Relaxed surfaces of Ba2NbO4 (I4/mmm)

Miller indices refer to the conventional cell with roughly a = 4.1 Å, c = 13.4 Å. A slab's termination, or an adsorbate's site, needn't be the most stable one. Unless it was free, the lattice is the bulk crystal's, which may come from another functional.

A (001) slab (4 Ba, 2 Nb and 8 O atoms), relaxed in r2SCAN:
14
Lattice="4.0945 0 0 0 4.0945 0 0 0 26.6756" pbc="T T F"
O 0 0 8.007
Ba 2.047 2.047 7.984
Nb 0 0 9.977
O 2.047 0 9.981
O 0 2.047 9.981
Ba 2.047 2.047 11.949
O 0 0 12.043
O 2.047 2.047 14.632
Ba 0 0 14.727
O 2.047 0 16.695
O 0 2.047 16.695
Nb 2.047 2.047 16.698
Ba 0 0 18.691
O 2.047 2.047 18.669

A (001) slab with Ba4O4 beyond the crystal's formula (12 Ba, 4 Nb and 20 O atoms), relaxed in r2SCAN:
36
Lattice="5.7904 0 0 0 5.7904 0 0 0 32.0339" pbc="T T F"
Ba 0.08 0.11 7.922
Ba 2.975 2.785 7.922
O 2.622 0.25 8.169
O 5.518 2.645 8.169
O 2.889 2.917 10.605
O 5.784 5.769 10.605
Ba 2.892 0.004 10.679
Ba 5.787 2.891 10.679
O 1.449 1.446 12.666
O 4.345 1.449 12.666
Nb 2.896 2.898 12.66
O 1.451 4.346 12.684
O 4.346 4.339 12.684
Nb 0.001 5.787 12.66
Ba 2.897 0.002 14.622
Ba 0.002 2.893 14.622
O 5.789 0.006 14.722
O 2.894 2.889 14.722
O 2.897 0.006 17.312
O 0.001 2.889 17.312
Ba 5.789 0.002 17.412
Ba 2.894 2.893 17.412
O 1.444 4.346 19.35
O 4.34 4.339 19.35
O 1.446 1.446 19.368
O 4.341 1.449 19.368
Nb 5.789 2.898 19.374
Nb 2.894 5.787 19.374
Ba 0.003 0.004 21.355
O 0.007 2.917 21.428
Ba 2.899 2.891 21.355
O 2.902 5.769 21.428
O 0.273 0.25 23.865
O 3.168 2.645 23.865
Ba 2.815 0.11 24.112
Ba 5.71 2.785 24.112

A (001) slab with Ba4O4 beyond the crystal's formula (12 Ba, 4 Nb and 20 O atoms), relaxed in r2SCAN:
36
Lattice="4.0945 0 0 0 8.1889 0 0 0 35.975" pbc="T T F"
Ba 2.047 2.263 9.8
Ba 2.047 5.927 9.801
O 0 4.095 10.158
O 2.047 0.001 10.602
Ba 0 0 12.427
O 2.047 2.206 12.676
Ba 0 4.095 12.724
O 2.047 5.984 12.674
O 2.047 0.001 14.589
Nb 2.047 2.034 14.628
Nb 2.047 6.156 14.627
O 0 2.027 14.66
O 0 6.163 14.658
O 2.047 4.095 14.772
Ba 0 4.099 16.597
Ba 0 8.185 16.576
O 2.047 2.005 16.681
O 2.047 6.186 16.678
O 0 4.139 19.295
O 0 8.146 19.298
Ba 2.047 2.044 19.379
Ba 2.047 6.147 19.4
O 0 2.049 21.205
Nb 0 4.11 21.348
O 2.047 4.116 21.316
Nb 0 8.176 21.349
O 2.047 8.169 21.319
O 0 6.142 21.387
O 0 0.159 23.302
Ba 2.047 2.048 23.253
O 0 3.938 23.3
Ba 2.047 6.142 23.549
O 0 6.142 25.374
O 2.047 2.048 25.819
Ba 0 0.216 26.175
Ba 0 3.88 26.176
